Relaxed crystal structures

SrInP (P4/nmm), relaxed in r2SCAN+rVV10:
{"group": "P4/nmm", "origin": 2, "cell": {"a": 4.321, "c": 9.185}, "sites": [["Sr", "2c", 0.25, 0.25, 0.162], ["In", "2c", 0.25, 0.25, 0.562], ["P", "2c", 0.25, 0.25, 0.8288]]}

SrInP (Pnma), relaxed in r2SCAN+rVV10:
{"group": "Pnma", "cell": {"a": 7.324, "b": 3.917, "c": 11.449}, "sites": [["Sr", "4c", 0.4763, 0.75, 0.1917], ["In", "4c", 0.8109, 0.25, 0.0348], ["P", "4c", 0.1507, 0.25, 0.1321]]}

LiSnP (P63mc), relaxed in r2SCAN+rVV10:
{"group": "P6_3mc", "cell": {"a": 3.8, "c": 11.384}, "sites": [["Li", "2a", 0, 0, 0], ["Sn", "2b", "1/3", "2/3", 0.748], ["P", "2b", "1/3", "2/3", 0.1247]]}

BaInP (Pnma), relaxed in r2SCAN+rVV10:
{"group": "Pnma", "cell": {"a": 7.646, "b": 5.011, "c": 9.375}, "sites": [["Ba", "4c", 0.1315, 0.25, 0.1606], ["In", "4c", 0.4919, 0.25, 0.9208], ["P", "4c", 0.1583, 0.25, 0.8211]]}

CsCdP (P63/mmc), relaxed in r2SCAN+rVV10:
{"group": "P6_3/mmc", "cell": {"a": 4.408, "c": 11.385}, "sites": [["Cs", "2a", 0, 0, 0], ["Cd", "2d", "1/3", "2/3", 0.75], ["P", "2c", "1/3", "2/3", 0.25]]}
